Relaxed crystal structures

EuYRh6B4 (Pmmm), relaxed in r2SCAN:
{"group": "Pmmm", "cell": {"a": 3.019, "b": 5.502, "c": 9.529}, "sites": [["Eu", "1a", 0, 0, 0], ["Y", "1g", 0, 0.5, 0.5], ["Rh", "1d", 0.5, 0, 0.5], ["Rh", "1f", 0.5, 0.5, 0], ["Rh", "4v", 0.5, 0.2536, 0.2555], ["B", "2q", 0, 0, 0.333], ["B", "2r", 0, 0.5, 0.1663]]}

YRh3Si7 (R-3c), relaxed in r2SCAN:
{"group": "R-3c", "cell": {"a": 7.594, "c": 19.873}, "sites": [["Y", "6b", 0, 0, 0], ["Rh", "18e", 0.3203, 0, 0.25], ["Si", "36f", 0.5342, 0.678, 0.0293], ["Si", "6a", 0, 0, 0.25]]}

YRh3Be (Pm-3m), relaxed in r2SCAN:
{"group": "Pm-3m", "cell": {"a": 4.225}, "sites": [["Y", "1a", 0, 0, 0], ["Rh", "3c", 0, 0.5, 0.5], ["Be", "1b", 0.5, 0.5, 0.5]]}

Y2Rh6B (Fm-3m), relaxed in r2SCAN:
{"group": "Fm-3m", "cell": {"a": 8.166}, "sites": [["Y", "8c", 0.25, 0.25, 0.25], ["Rh", "24e", 0.2575, 0, 0], ["B", "4a", 0, 0, 0]]}

Y2Rh6Si (Fm-3m), relaxed in r2SCAN:
{"group": "Fm-3m", "cell": {"a": 8.391}, "sites": [["Y", "8c", 0.25, 0.25, 0.25], ["Rh", "24e", 0.2707, 0, 0], ["Si", "4a", 0, 0, 0]]}

Y2TcRh5B2 (I4/mmm), relaxed in r2SCAN:
{"group": "I4/mmm", "cell": {"a": 5.922, "c": 8.404}, "sites": [["Y", "4c", 0, 0.5, 0], ["Tc", "2a", 0, 0, 0], ["Rh", "2b", 0, 0, 0.5], ["Rh", "8f", 0.25, 0.25, 0.25], ["B", "4e", 0, 0, 0.2514]]}
